Relaxed crystal structures

AgSbS2 (Pnma), relaxed in r2SCAN+rVV10:
{"group": "Pnma", "cell": {"a": 15.829, "b": 3.763, "c": 6.725}, "sites": [["Sb", "4c", 0.3307, 0.25, 0.8946], ["Ag", "4c", 0.3403, 0.75, 0.4178], ["S", "4c", 0.4047, 0.75, 0.0718], ["S", "4c", 0.412, 0.25, 0.6028]]}

LuAg3Sb2S6 (R-3), relaxed in r2SCAN+rVV10:
{"group": "R-3", "cell": {"a": 6.983, "c": 21.929}, "sites": [["Lu", "3a", 0, 0, 0], ["Ag", "9d", 0.5, 0, 0.5], ["Sb", "6c", 0, 0, 0.3261], ["S", "18f", 0.3408, 0.2981, 0.0672]]}

LuAg3Sb2S6 (R3), relaxed in r2SCAN+rVV10:
{"group": "R3", "cell": {"a": 6.991, "c": 21.872}, "sites": [["Lu", "3a", 0, 0, 0], ["Ag", "9b", 0.3025, 0.1477, 0.1676], ["Sb", "3a", 0, 0, 0.3292], ["Sb", "3a", 0, 0, 0.6759], ["S", "9b", 0.3382, 0.2956, 0.0685], ["S", "9b", 0.6558, 0.6988, 0.9345]]}

LaAg3Sb2S6 (R3), relaxed in r2SCAN+rVV10:
{"group": "R3", "cell": {"a": 7.258, "c": 21.433}, "sites": [["La", "3a", 0, 0, 0], ["Ag", "9b", 0.2837, 0.1304, 0.1698], ["Sb", "3a", 0, 0, 0.333], ["Sb", "3a", 0, 0, 0.6821], ["S", "9b", 0.3541, 0.3141, 0.0741], ["S", "9b", 0.6281, 0.6661, 0.9368]]}

Ag3ScSb2S6 (R3), relaxed in r2SCAN+rVV10:
{"group": "R3", "cell": {"a": 6.898, "c": 21.794}, "sites": [["Sc", "3a", 0, 0, 0], ["Ag", "9b", 0.31, 0.1532, 0.1676], ["Sb", "3a", 0, 0, 0.3311], ["Sb", "3a", 0, 0, 0.6727], ["S", "9b", 0.3318, 0.2869, 0.0668], ["S", "9b", 0.6641, 0.7093, 0.9354]]}

Ag3ScSb2S6 (P-31c), relaxed in r2SCAN+rVV10:
{"group": "P-31c", "cell": {"a": 6.921, "c": 14.475}, "sites": [["Sc", "2b", 0, 0, 0], ["Ag", "6h", 0.8165, 0.1835, 0.25], ["Sb", "4f", "1/3", "2/3", 0.9979], ["S", "12i", 0.3364, 0.2862, 0.0975]]}

Ag3AlSb2S6 (R-3), relaxed in r2SCAN+rVV10:
{"group": "R-3", "cell": {"a": 6.751, "c": 21.734}, "sites": [["Ag", "9d", 0.5, 0, 0.5], ["Al", "3a", 0, 0, 0], ["Sb", "6c", 0, 0, 0.3341], ["S", "18f", 0.0123, 0.4041, 0.6035]]}

Ag3ScSb2S6 (R-3), relaxed in r2SCAN+rVV10:
{"group": "R-3", "cell": {"a": 6.896, "c": 21.815}, "sites": [["Sc", "3a", 0, 0, 0], ["Ag", "9d", 0.5, 0, 0.5], ["Sb", "6c", 0, 0, 0.3291], ["S", "18f", 0.3337, 0.2885, 0.0657]]}

Ag3InSb2S6 (R3), relaxed in r2SCAN+rVV10:
{"group": "R3", "cell": {"a": 6.893, "c": 22.167}, "sites": [["In", "3a", 0, 0, 0], ["Ag", "9b", 0.3179, 0.1575, 0.1676], ["Sb", "3a", 0, 0, 0.3275], ["Sb", "3a", 0, 0, 0.6759], ["S", "9b", 0.3332, 0.2872, 0.0684], ["S", "9b", 0.663, 0.7089, 0.9336]]}

Ag5AuSc2Sb4S12 (P-1), relaxed in r2SCAN+rVV10:
{"group": "P-1", "cell": {"a": 13.758, "b": 6.914, "c": 8.36, "alpha": 91.21, "beta": 63.67, "gamma": 119.86}, "sites": [["Au", "1a", 0, 0, 0], ["Ag", "1d", 0.5, 0, 0], ["Ag", "1c", 0, 0.5, 0], ["Ag", "1e", 0.5, 0.5, 0], ["Ag", "2i", 0.2261, 0.4508, -0.0013], ["Sc", "2i", 0.247, 0.499, 0.5072], ["Sb", "2i", 0.9218, 0.171, 0.4918], ["Sb", "2i", 0.4258, 0.1734, 0.4842], ["S", "2i", 0.3427, 0.7169, 0.7078], ["S", "2i", 0.8477, 0.7252, 0.6948], ["S", "2i", 0.0331, 0.479, 0.6983], ["S", "2i", 0.5406, 0.4896, 0.6951], ["S", "2i", 0.1575, 0.0991, 0.6989], ["S", "2i", 0.6593, 0.1064, 0.691]]}

LuAg6ScSb4S12 (R3), relaxed in r2SCAN+rVV10:
{"group": "R3", "cell": {"a": 6.94, "c": 43.695}, "sites": [["Sc", "3a", 0, 0, 0.0001], ["Lu", "3a", 0, 0, 0.5002], ["Ag", "9b", 0.6859, 0.847, 0.0833], ["Ag", "9b", 0.6971, 0.8494, 0.5845], ["Sb", "3a", 0, 0, 0.1638], ["Sb", "3a", 0, 0, 0.6661], ["Sb", "3a", 0, 0, 0.3361], ["Sb", "3a", 0, 0, 0.8385], ["S", "9b", 0.6671, 0.7147, 0.0331], ["S", "9b", 0.3375, 0.2895, 0.9683], ["S", "9b", 0.6628, 0.7018, 0.5348], ["S", "9b", 0.3418, 0.3024, 0.4667]]}
